Relaxed structures from a DFT study of these cases:
- bis(ethylbenzene)molybdenum adsorbed on a full inhibitor layer of acetylacetone (enol) (bound by Hacac → C5H7O2* + ½ H2; 3.4 per nm²) on bare TiN(100)
- the reaction [C5H7O2]* + Mo(PhEt)2 → [C5H7O2]Mo(PhEt)* + PhEt (Mo(PhEt)2 = bis(ethylbenzene)molybdenum) at a full inhibitor layer of acetylacetone (enol) (bound by Hacac → C5H7O2* + ½ H2; 3.4 per nm²) on bare TiN(100)
- the reaction Mo(PhEt)2 → Mo(PhEt)* + PhEt* (Mo(PhEt)2 = bis(ethylbenzene)molybdenum) at a full inhibitor layer of acetylacetone (enol) (bound by Hacac → C5H7O2* + ½ H2; 3.4 per nm²) on bare TiN(100)
- bis(ethylbenzene)molybdenum adsorbed on a full inhibitor layer of acetylacetone (enol) (bound by Hacac → C5H7O2* + ½ H2; 3.4 per nm²), less one molecule per cell, on bare TiN(100)
- the reaction Mo(PhEt)2 → C16H19Mo* + H* (by C-H scission, on the surface's metal atoms; Mo(PhEt)2 = bis(ethylbenzene)molybdenum) at a full inhibitor layer of acetylacetone (enol) (bound by Hacac → C5H7O2* + ½ H2; 3.4 per nm²), less one molecule per cell, on bare TiN(100)
- the reaction [C5H7O2]* + Mo(PhEt)2 → [C5H7O2]Mo(PhEt)* + PhEt (Mo(PhEt)2 = bis(ethylbenzene)molybdenum) at a full inhibitor layer of acetylacetone (enol) (bound by Hacac → C5H7O2* + ½ H2; 3.4 per nm²), less one molecule per cell, on bare TiN(100)
- the reaction Mo(PhEt)2 → Mo(PhEt)* + PhEt* (Mo(PhEt)2 = bis(ethylbenzene)molybdenum) at a full inhibitor layer of acetylacetone (enol) (bound by Hacac → C5H7O2* + ½ H2; 3.4 per nm²), less one molecule per cell, on bare TiN(100)

They can include metastable forms and reference structures, such as a clean host or a free molecule. Learned potentials proposed many of the starting structures, and made any amorphous part.

A slab (C41H55MoN80O10Ti80), relaxed in r2SCAN+rVV10 with the first 80 atoms held:
267
Lattice="13.3585 0 0 0 13.3585 0 0 0 30" pbc="T T F"
N 0 0 6
N 6.679 0 6
Ti 4.676 0.668 6
Ti 11.355 0.668 6
N 2.672 1.336 6
N 9.351 1.336 6
Ti 0.668 2.004 6
Ti 7.347 2.004 6
N 5.343 2.672 6
N 12.023 2.672 6
Ti 3.34 3.34 6
Ti 10.019 3.34 6
N 1.336 4.008 6
N 8.015 4.008 6
Ti 6.011 4.676 6
Ti 12.691 4.676 6
N 4.008 5.343 6
N 10.687 5.343 6
Ti 2.004 6.011 6
Ti 8.683 6.011 6
N 0 6.679 6
N 6.679 6.679 6
Ti 4.676 7.347 6
Ti 11.355 7.347 6
N 2.672 8.015 6
N 9.351 8.015 6
Ti 0.668 8.683 6
Ti 7.347 8.683 6
N 5.343 9.351 6
N 12.023 9.351 6
Ti 3.34 10.019 6
Ti 10.019 10.019 6
N 1.336 10.687 6
N 8.015 10.687 6
Ti 6.011 11.355 6
Ti 12.691 11.355 6
N 4.008 12.023 6
N 10.687 12.023 6
Ti 2.004 12.691 6
Ti 8.683 12.691 6
Ti 0 0 8.112
Ti 6.679 0 8.112
N 4.676 0.668 8.112
N 11.355 0.668 8.112
Ti 2.672 1.336 8.112
Ti 9.351 1.336 8.112
N 0.668 2.004 8.112
N 7.347 2.004 8.112
Ti 5.343 2.672 8.112
Ti 12.023 2.672 8.112
N 3.34 3.34 8.112
N 10.019 3.34 8.112
Ti 1.336 4.008 8.112
Ti 8.015 4.008 8.112
N 6.011 4.676 8.112
N 12.691 4.676 8.112
Ti 4.008 5.343 8.112
Ti 10.687 5.343 8.112
N 2.004 6.011 8.112
N 8.683 6.011 8.112
Ti 0 6.679 8.112
Ti 6.679 6.679 8.112
N 4.676 7.347 8.112
N 11.355 7.347 8.112
Ti 2.672 8.015 8.112
Ti 9.351 8.015 8.112
N 0.668 8.683 8.112
N 7.347 8.683 8.112
Ti 5.343 9.351 8.112
Ti 12.023 9.351 8.112
N 3.34 10.019 8.112
N 10.019 10.019 8.112
Ti 1.336 10.687 8.112
Ti 8.015 10.687 8.112
N 6.011 11.355 8.112
N 12.691 11.355 8.112
Ti 4.008 12.023 8.112
Ti 10.687 12.023 8.112
N 2.004 12.691 8.112
N 8.683 12.691 8.112
N 0.002 0.003 10.248
N 6.679 0.006 10.239
Ti 4.645 0.663 10.212
Ti 11.326 0.65 10.223
Ti 0.697 2.008 10.237
Ti 7.377 2.013 10.229
N 5.344 2.675 10.235
N 12.024 2.669 10.239
Ti 3.308 3.34 10.228
Ti 9.99 3.333 10.236
Ti 6.047 4.691 10.224
Ti 12.725 4.681 10.224
N 4.006 5.343 10.242
N 10.688 5.338 10.244
Ti 1.975 6.021 10.229
Ti 8.654 5.995 10.221
Ti 11.376 7.34 10.224
Ti 4.669 7.352 10.229
N 9.356 8.012 10.236
Ti 0.685 8.673 10.228
Ti 7.339 8.655 10.209
N 5.335 9.353 10.236
N 12.026 9.35 10.24
Ti 3.313 10.026 10.228
Ti 10.024 10.044 10.206
N 8.007 10.688 10.234
Ti 5.989 11.361 10.219
Ti 12.695 11.352 10.236
Ti 2.025 12.681 10.231
Ti 8.711 12.704 10.217
N 2.672 1.334 10.266
N 9.354 1.337 10.264
N 1.336 4.01 10.27
N 8.016 4.005 10.267
N 6.672 6.681 10.26
N 13.355 6.683 10.263
N 2.674 8.015 10.265
N 1.33 10.688 10.271
N 4.008 12.018 10.255
N 10.695 12.02 10.255
Ti 5.355 2.675 12.206
Ti 12.03 2.669 12.215
Ti 10.686 5.348 12.22
Ti 4.011 5.354 12.218
Ti 9.345 8.019 12.21
Ti 5.345 9.351 12.22
Ti 12.013 9.357 12.226
Ti 8.016 10.685 12.208
Ti 0.003 13.346 12.232
Ti 6.684 13.357 12.218
N 4.704 0.674 12.289
N 11.381 0.667 12.312
N 3.36 3.349 12.333
N 10.04 3.347 12.345
N 5.988 4.674 12.329
N 12.668 4.668 12.327
N 2.018 6.007 12.307
N 8.703 6.022 12.33
N 4.677 7.351 12.329
N 0.65 8.692 12.305
N 7.352 8.707 12.342
N 3.351 10.017 12.303
N 10.004 9.999 12.331
N 6.032 11.351 12.344
N 12.687 11.356 12.347
N 1.992 12.698 12.323
N 8.659 12.678 12.329
Ti 2.675 1.348 12.39
Ti 9.348 1.339 12.397
N 0.658 1.99 12.37
N 7.334 1.99 12.357
Ti 1.338 4.016 12.435
Ti 8.004 4.014 12.428
Ti 6.676 6.68 12.413
Ti 13.356 6.679 12.418
N 11.327 7.357 12.353
Ti 2.662 8.017 12.421
Ti 1.326 10.675 12.436
Ti 3.993 12.026 12.377
Ti 10.662 12.023 12.393
O 9.665 1.18 14.392
O 3.052 1.263 14.412
O 7.888 4.03 14.427
O 1.264 4.076 14.421
O 6.753 6.704 14.377
O 13.344 6.663 14.37
O 2.68 8.045 14.372
O 1.406 10.633 14.408
O 10.619 11.867 14.41
O 4.1 12.011 14.373
H 12.015 2.994 14.782
H 5.385 3.209 14.835
C 10.677 1.347 15.148
C 4.096 1.49 15.096
H 3.663 3.595 15.078
H 10.354 3.472 15.158
H 6.555 11.197 15.198
C 4.877 12.486 15.26
C 11.137 2.758 15.404
C 4.469 2.928 15.377
C 11.178 12.293 15.466
C 4.939 0.483 15.604
C 0.866 4.123 15.628
C 13.227 6.429 15.608
C 7.163 6.683 15.58
C 2.877 8.332 15.592
C 1.935 10.663 15.564
H 2.01 12.784 15.633
C 7.817 4.267 15.67
C 11.361 0.294 15.766
H 7.829 8.686 15.806
H 0.875 2.001 15.864
H 4.352 6.821 15.898
H 12.488 10.683 15.919
C 5.783 11.493 15.919
H 8.229 2.197 16.042
H 11.677 7.841 15.982
H 5.198 10.596 16.139
C 0.245 5.228 16.227
C 7.601 5.534 16.24
H 6.138 8.451 16.216
C 2.575 9.571 16.174
H 5.717 0.783 16.299
C 7.13 8.002 16.301
C 1.812 11.958 16.319
H 11.478 2.895 16.431
H 4.71 3.07 16.434
C 3.484 7.233 16.421
C 12.63 7.54 16.426
H 13.295 8.409 16.38
C 11.672 11.229 16.402
C 1.101 2.888 16.46
H 2.754 6.423 16.518
H 12.022 0.54 16.588
C 7.993 3.096 16.607
H 10.861 10.516 16.568
H 8.35 12.98 16.648
H 2.156 2.814 16.736
H 0.795 12.076 16.7
H 6.256 11.873 16.823
H 7.081 2.932 17.188
H 2.871 9.705 17.207
H 2.504 12.007 17.161
H 8.789 3.301 17.328
H 0.023 5.141 17.283
H 7.754 5.613 17.311
H 0.508 2.892 17.374
H 3.777 7.569 17.417
H 7.405 7.914 17.351
H 8.059 10.591 17.35
H 11.999 11.622 17.364
H 12.475 7.263 17.467
C 8.701 12.648 17.62
H 9.92 8.589 17.892
C 8.55 11.295 18.013
H 9.454 1.239 18.191
H 4.849 12.858 18.28
C 9.34 0.205 18.489
H 4.933 10.362 18.467
C 9.998 8.541 18.981
H 5.808 1.663 19.061
C 5.376 12.9 19.228
H 9.919 7.492 19.276
H 10.993 8.899 19.256
H 7.924 9.023 19.34
C 9.029 10.84 19.269
C 8.91 9.389 19.641
C 4.888 10.428 19.558
H 2.832 11.127 19.62
Mo 7.61 12.596 19.636
C 5.915 0.774 19.673
H 2.99 9.368 19.706
C 9.822 13.126 19.744
H 5.472 9.59 19.952
C 3.436 10.313 20.026
C 5.517 11.719 20.003
C 9.669 11.77 20.13
H 10.298 0.471 20.419
H 8.965 9.29 20.729
C 6.6 0.842 20.909
H 3.374 10.366 21.115
H 10.028 11.44 21.099
H 7.03 1.778 21.244
C 6.209 11.799 21.239
C 6.75 13.03 21.692
H 6.344 10.9 21.832
H 7.297 13.069 22.627

A slab (C41H55MoN80O10Ti80), relaxed in r2SCAN+rVV10 with the first 80 atoms held:
267
Lattice="13.3585 0 0 0 13.3585 0 0 0 30" pbc="T T F"
N 0 0 6
N 6.679 0 6
Ti 4.676 0.668 6
Ti 11.355 0.668 6
N 2.672 1.336 6
N 9.351 1.336 6
Ti 0.668 2.004 6
Ti 7.347 2.004 6
N 5.343 2.672 6
N 12.023 2.672 6
Ti 3.34 3.34 6
Ti 10.019 3.34 6
N 1.336 4.008 6
N 8.015 4.008 6
Ti 6.011 4.676 6
Ti 12.691 4.676 6
N 4.008 5.343 6
N 10.687 5.343 6
Ti 2.004 6.011 6
Ti 8.683 6.011 6
N 0 6.679 6
N 6.679 6.679 6
Ti 4.676 7.347 6
Ti 11.355 7.347 6
N 2.672 8.015 6
N 9.351 8.015 6
Ti 0.668 8.683 6
Ti 7.347 8.683 6
N 5.343 9.351 6
N 12.023 9.351 6
Ti 3.34 10.019 6
Ti 10.019 10.019 6
N 1.336 10.687 6
N 8.015 10.687 6
Ti 6.011 11.355 6
Ti 12.691 11.355 6
N 4.008 12.023 6
N 10.687 12.023 6
Ti 2.004 12.691 6
Ti 8.683 12.691 6
Ti 0 0 8.112
Ti 6.679 0 8.112
N 4.676 0.668 8.112
N 11.355 0.668 8.112
Ti 2.672 1.336 8.112
Ti 9.351 1.336 8.112
N 0.668 2.004 8.112
N 7.347 2.004 8.112
Ti 5.343 2.672 8.112
Ti 12.023 2.672 8.112
N 3.34 3.34 8.112
N 10.019 3.34 8.112
Ti 1.336 4.008 8.112
Ti 8.015 4.008 8.112
N 6.011 4.676 8.112
N 12.691 4.676 8.112
Ti 4.008 5.343 8.112
Ti 10.687 5.343 8.112
N 2.004 6.011 8.112
N 8.683 6.011 8.112
Ti 0 6.679 8.112
Ti 6.679 6.679 8.112
N 4.676 7.347 8.112
N 11.355 7.347 8.112
Ti 2.672 8.015 8.112
Ti 9.351 8.015 8.112
N 0.668 8.683 8.112
N 7.347 8.683 8.112
Ti 5.343 9.351 8.112
Ti 12.023 9.351 8.112
N 3.34 10.019 8.112
N 10.019 10.019 8.112
Ti 1.336 10.687 8.112
Ti 8.015 10.687 8.112
N 6.011 11.355 8.112
N 12.691 11.355 8.112
Ti 4.008 12.023 8.112
Ti 10.687 12.023 8.112
N 2.004 12.691 8.112
N 8.683 12.691 8.112
N 13.357 0.002 10.24
Ti 4.642 0.66 10.224
Ti 11.314 0.654 10.219
Ti 0.703 2.003 10.227
Ti 7.383 2.005 10.237
N 5.345 2.671 10.239
N 12.022 2.669 10.234
Ti 3.312 3.338 10.232
Ti 9.988 3.335 10.229
Ti 6.041 4.686 10.221
Ti 12.721 4.683 10.213
N 4.007 5.343 10.246
N 10.686 5.34 10.238
Ti 1.979 6.025 10.232
Ti 8.651 5.999 10.217
Ti 4.675 7.35 10.236
Ti 11.378 7.343 10.222
N 9.358 8.015 10.237
Ti 0.699 8.673 10.227
Ti 7.351 8.689 10.21
N 5.338 9.353 10.242
N 12.024 9.351 10.238
Ti 3.321 10.034 10.23
Ti 9.992 10.057 10.211
N 8.009 10.689 10.228
Ti 12.7 11.347 10.23
Ti 6.025 11.35 10.234
Ti 2.029 12.684 10.229
Ti 8.699 12.676 10.234
N 6.679 0.004 10.251
N 2.673 1.335 10.27
N 9.349 1.331 10.276
N 1.336 4.012 10.262
N 8.012 4.005 10.261
N 6.672 6.686 10.258
N 13.357 6.685 10.26
N 2.681 8.016 10.271
N 1.334 10.688 10.265
N 4.017 12.018 10.263
N 10.694 12.021 10.259
Ti 5.338 2.672 12.213
Ti 12.014 2.671 12.204
Ti 10.68 5.348 12.218
Ti 4.008 5.359 12.228
Ti 9.351 8.019 12.213
Ti 5.35 9.347 12.231
Ti 12.023 9.349 12.217
Ti 6.686 13.347 12.235
Ti -0.001 13.351 12.215
N 4.7 0.679 12.322
N 11.38 0.673 12.316
N 0.649 1.997 12.331
N 7.333 1.994 12.347
N 5.985 4.675 12.314
N 12.662 4.671 12.293
N 2.015 6.008 12.325
N 8.706 6.024 12.322
N 4.678 7.347 12.348
N 11.331 7.353 12.346
N 0.654 8.684 12.305
N 7.355 8.684 12.294
N 3.355 10.014 12.304
N 10.026 9.994 12.319
N 6.024 11.347 12.345
N 12.691 11.351 12.323
N 1.986 12.699 12.304
N 8.666 12.68 12.324
Ti 2.674 1.339 12.443
N 3.353 3.357 12.355
N 10.035 3.353 12.357
Ti 1.336 4 12.385
Ti 8.019 4.003 12.396
Ti 0.004 6.677 12.392
Ti 6.701 6.678 12.403
Ti 2.679 8.023 12.437
Ti 1.342 10.684 12.425
Ti 8.014 10.664 12.439
Ti 4.007 12.032 12.416
Ti 10.687 12.017 12.413
Ti 9.365 1.334 12.457
H 8.022 10.484 14.186
O 10.67 12.014 14.345
O 2.769 1.332 14.406
O 9.518 1.279 14.422
O 1.003 4.1 14.396
O 7.741 4.165 14.379
O 13.212 6.698 14.395
O 6.755 6.817 14.396
O 2.602 8.084 14.404
O 1.312 10.657 14.382
O 3.954 12.082 14.352
H 12.114 2.105 14.793
H 5.395 2.42 14.833
H 0.464 1.748 15.104
C 13.346 3.846 15.114
H 6.503 12.069 15.074
H 7.051 1.889 15.161
C 6.786 4.013 15.203
C 12.5 6.188 15.317
H 10.949 7.643 15.315
C 12.997 2.401 15.379
C 6.292 2.614 15.443
C 6.298 6.427 15.514
C 3.094 1.235 15.637
H 2.001 5.908 15.626
C 2.053 8.026 15.552
C 1.104 10.351 15.597
C 10.549 12.111 15.602
C 3.856 12.207 15.607
H 7.749 13.211 15.556
C 9.842 1.149 15.653
C 12.508 4.832 15.663
H 4.122 10.114 15.79
H 9.856 3.265 15.931
H 3.25 3.352 15.884
C 6.185 5.08 15.885
H 5 8.051 15.95
H 13.165 12.017 15.935
C 6.942 12.572 15.938
C 11.59 7.136 16.043
H 11.579 10.289 16.017
H 9.823 10.213 16.119
C 3.533 0.061 16.245
C 1.37 9.092 16.154
C 2.232 6.736 16.3
C 10.295 13.328 16.251
H 12.706 2.245 16.419
H 11.78 4.505 16.394
C 5.824 7.515 16.43
C 10.694 10.828 16.363
C 4.163 10.996 16.427
H 6.185 13.238 16.368
C 9.644 2.368 16.514
C 2.948 2.482 16.471
H 5.971 2.46 16.475
H 12.2 7.912 16.513
C 0.579 11.458 16.468
H 3.276 6.63 16.607
H 6.63 8.242 16.564
H 7.533 10.546 16.584
H 1.903 2.64 16.746
H 1.392 12.163 16.666
H 8.599 2.435 16.828
H 5.579 4.846 16.753
H 10.974 6.644 16.794
H 5.174 11.077 16.856
C 7.447 11.576 16.912
H 1.598 6.679 17.185
H 1.069 8.947 17.185
H 3.656 0.084 17.323
H 3.458 10.876 17.251
H 10.36 13.33 17.332
H 10.259 2.333 17.414
H 3.535 2.424 17.387
H 5.503 7.145 17.403
H 10.735 10.976 17.441
H 0.187 11.095 17.417
H 7.376 0.66 18.137
C 7.926 11.905 18.175
H 5.01 9.52 18.565
C 7.847 13.239 18.725
H 8.42 9.865 18.763
H 3.189 7.918 19.11
C 8.436 10.902 19.082
H 4.061 11.865 19.09
H 2.65 9.568 19.431
C 4.796 9.292 19.612
C 3.356 8.794 19.74
H 5.493 8.502 19.907
C 8.409 0.214 19.974
C 4.582 11.782 20.036
H 8.365 1.238 20.327
C 9.005 11.232 20.325
C 5.062 10.514 20.449
Mo 6.83 11.96 20.358
H 4.483 0.565 20.45
H 3.123 8.525 20.772
C 8.987 12.57 20.792
C 4.852 12.963 20.787
H 9.411 10.449 20.955
C 5.814 10.423 21.653
H 9.394 12.819 21.764
H 6.186 9.461 21.986
C 5.559 12.854 22.011
C 6.048 11.595 22.434
H 5.77 0.382 22.595
H 6.642 11.525 23.337

A slab (C41H55MoN80O10Ti80), relaxed in r2SCAN+rVV10 with the first 80 atoms held:
267
Lattice="13.3585 0 0 0 13.3585 0 0 0 30" pbc="T T F"
N 0 0 6
N 6.679 0 6
Ti 4.676 0.668 6
Ti 11.355 0.668 6
N 2.672 1.336 6
N 9.351 1.336 6
Ti 0.668 2.004 6
Ti 7.347 2.004 6
N 5.343 2.672 6
N 12.023 2.672 6
Ti 3.34 3.34 6
Ti 10.019 3.34 6
N 1.336 4.008 6
N 8.015 4.008 6
Ti 6.011 4.676 6
Ti 12.691 4.676 6
N 4.008 5.343 6
N 10.687 5.343 6
Ti 2.004 6.011 6
Ti 8.683 6.011 6
N 0 6.679 6
N 6.679 6.679 6
Ti 4.676 7.347 6
Ti 11.355 7.347 6
N 2.672 8.015 6
N 9.351 8.015 6
Ti 0.668 8.683 6
Ti 7.347 8.683 6
N 5.343 9.351 6
N 12.023 9.351 6
Ti 3.34 10.019 6
Ti 10.019 10.019 6
N 1.336 10.687 6
N 8.015 10.687 6
Ti 6.011 11.355 6
Ti 12.691 11.355 6
N 4.008 12.023 6
N 10.687 12.023 6
Ti 2.004 12.691 6
Ti 8.683 12.691 6
Ti 0 0 8.112
Ti 6.679 0 8.112
N 4.676 0.668 8.112
N 11.355 0.668 8.112
Ti 2.672 1.336 8.112
Ti 9.351 1.336 8.112
N 0.668 2.004 8.112
N 7.347 2.004 8.112
Ti 5.343 2.672 8.112
Ti 12.023 2.672 8.112
N 3.34 3.34 8.112
N 10.019 3.34 8.112
Ti 1.336 4.008 8.112
Ti 8.015 4.008 8.112
N 6.011 4.676 8.112
N 12.691 4.676 8.112
Ti 4.008 5.343 8.112
Ti 10.687 5.343 8.112
N 2.004 6.011 8.112
N 8.683 6.011 8.112
Ti 0 6.679 8.112
Ti 6.679 6.679 8.112
N 4.676 7.347 8.112
N 11.355 7.347 8.112
Ti 2.672 8.015 8.112
Ti 9.351 8.015 8.112
N 0.668 8.683 8.112
N 7.347 8.683 8.112
Ti 5.343 9.351 8.112
Ti 12.023 9.351 8.112
N 3.34 10.019 8.112
N 10.019 10.019 8.112
Ti 1.336 10.687 8.112
Ti 8.015 10.687 8.112
N 6.011 11.355 8.112
N 12.691 11.355 8.112
Ti 4.008 12.023 8.112
Ti 10.687 12.023 8.112
N 2.004 12.691 8.112
N 8.683 12.691 8.112
N 6.679 0.004 10.248
N 13.357 0.002 10.24
Ti 4.641 0.659 10.222
Ti 11.314 0.654 10.221
Ti 0.703 2.003 10.228
Ti 7.384 2.006 10.235
N 5.344 2.671 10.24
N 12.022 2.669 10.235
Ti 3.311 3.336 10.234
Ti 9.989 3.337 10.228
Ti 6.042 4.686 10.22
Ti 12.722 4.683 10.214
N 4.007 5.342 10.246
N 10.686 5.341 10.239
Ti 1.979 6.024 10.231
Ti 8.651 6 10.218
Ti 4.677 7.349 10.236
Ti 11.377 7.343 10.223
N 9.358 8.016 10.239
Ti 0.698 8.672 10.225
Ti 7.352 8.69 10.214
N 5.339 9.352 10.241
N 12.023 9.351 10.239
Ti 3.322 10.034 10.226
Ti 9.992 10.058 10.215
N 8.01 10.689 10.231
Ti 6.027 11.348 10.23
Ti 12.698 11.347 10.227
Ti 2.026 12.684 10.226
Ti 8.7 12.674 10.234
N 2.673 1.334 10.27
N 9.35 1.331 10.273
N 1.336 4.011 10.264
N 8.012 4.006 10.26
N 6.672 6.687 10.259
N 13.357 6.685 10.26
N 2.681 8.015 10.269
N 1.333 10.687 10.263
N 4.017 12.018 10.26
N 10.694 12.021 10.262
Ti 5.338 2.672 12.212
Ti 12.013 2.67 12.206
Ti 10.682 5.349 12.219
Ti 4.007 5.357 12.228
Ti 9.349 8.022 12.216
Ti 5.351 9.347 12.23
Ti 12.024 9.349 12.218
Ti 6.682 13.35 12.228
Ti 13.357 13.35 12.215
N 4.7 0.678 12.321
N 11.38 0.674 12.319
N 0.65 1.996 12.333
N 7.33 1.993 12.345
N 5.985 4.674 12.315
N 12.662 4.671 12.294
N 2.016 6.007 12.322
N 8.707 6.024 12.322
N 4.679 7.346 12.345
N 11.332 7.353 12.348
N 0.654 8.683 12.3
N 7.356 8.691 12.308
N 3.356 10.013 12.297
N 10.022 9.996 12.332
N 6.022 11.35 12.329
N 12.692 11.351 12.32
N 1.987 12.695 12.3
N 8.668 12.683 12.321
Ti 2.674 1.332 12.44
Ti 9.363 1.334 12.445
N 3.352 3.354 12.363
N 10.035 3.353 12.353
Ti 1.336 3.999 12.389
Ti 8.019 4.002 12.397
Ti 0.007 6.678 12.395
Ti 6.699 6.675 12.407
Ti 2.681 8.023 12.436
Ti 1.344 10.684 12.423
Ti 4.005 12.025 12.411
Ti 10.692 12.019 12.423
Ti 8.007 10.678 12.453
H 7.946 10.634 14.222
O 3.999 12.056 14.336
O 2.769 1.279 14.417
O 9.494 1.295 14.419
O 1.002 4.104 14.4
O 7.75 4.142 14.374
O 13.232 6.708 14.397
O 6.759 6.788 14.392
O 2.615 8.079 14.393
O 1.331 10.637 14.366
O 10.692 12.022 14.354
H 12.08 2.118 14.832
H 5.465 2.384 14.88
H 0.445 1.755 15.08
C 13.337 3.853 15.107
H 7.11 1.864 15.248
C 6.827 3.994 15.235
C 12.511 6.201 15.316
H 10.988 7.683 15.331
C 12.989 2.411 15.38
C 6.346 2.595 15.505
C 6.348 6.412 15.532
C 3.185 1.219 15.621
C 12.496 4.842 15.647
C 2.125 8.048 15.568
C 1.17 10.37 15.597
C 10.434 12.08 15.597
C 4.096 12.244 15.586
C 9.725 1.119 15.659
H 1.951 5.943 15.704
H 3.205 3.343 15.863
C 6.246 5.068 15.923
H 13.187 11.999 15.913
H 9.572 3.234 15.952
H 5.109 8.082 15.998
H 9.753 10.137 16.025
H 5.584 10.798 16.016
C 11.623 7.16 16.052
H 11.504 10.299 16.082
C 3.775 0.098 16.213
C 1.478 9.132 16.18
H 3.923 10.231 16.199
C 2.321 6.765 16.322
C 10.065 13.256 16.253
H 12.743 2.259 16.434
H 11.758 4.517 16.369
C 10.568 10.793 16.354
C 4.591 11.078 16.379
C 0.641 11.492 16.44
C 2.982 2.454 16.459
H 6.007 2.463 16.534
H 3.388 6.59 16.482
C 5.927 7.518 16.455
H 12.251 7.923 16.522
C 9.593 2.327 16.554
H 6.76 8.219 16.558
H 1.438 12.23 16.581
H 1.935 2.534 16.76
H 5.675 4.846 16.817
H 11.004 6.677 16.806
H 8.15 11.507 16.952
H 8.667 2.278 17.136
H 1.222 9.014 17.226
H 4.003 0.165 17.269
H 10.411 2.36 17.276
H 1.812 6.763 17.285
H 10.044 13.218 17.337
H 7.319 0.454 17.351
H 3.594 2.436 17.36
H 5.627 7.161 17.44
H 10.515 10.94 17.433
H 0.295 11.162 17.418
H 4.645 11.285 17.445
H 12.389 0.406 17.691
C 7.513 11.707 17.8
C 7 13.013 18.008
H 7.484 9.648 18.514
C 7.093 10.649 18.665
C 12.517 0.347 18.782
H 0.238 0.303 18.962
H 4.487 8.881 19.015
C 6.151 13.29 19.1
H 12.159 1.29 19.203
H 5.813 0.943 19.29
H 12.306 11.562 19.286
C 11.822 12.53 19.386
H 9.992 1.278 19.671
C 6.212 10.885 19.742
Mo 8.002 12.29 19.929
C 4.377 9.218 20.049
C 5.807 12.233 20.009
H 3.614 9.998 20.061
C 10.644 12.563 20.07
C 9.785 0.379 20.239
H 10.412 10.394 20.329
H 4.016 8.379 20.647
H 6.452 8.951 20.602
C 5.708 9.752 20.587
C 10.008 11.361 20.608
H 5.168 12.436 20.861
C 8.898 0.476 21.34
H 8.414 1.419 21.564
H 5.58 10.089 21.62
C 9.126 11.434 21.71
C 8.576 12.682 22.1
H 8.821 10.528 22.223
H 7.863 12.74 22.913
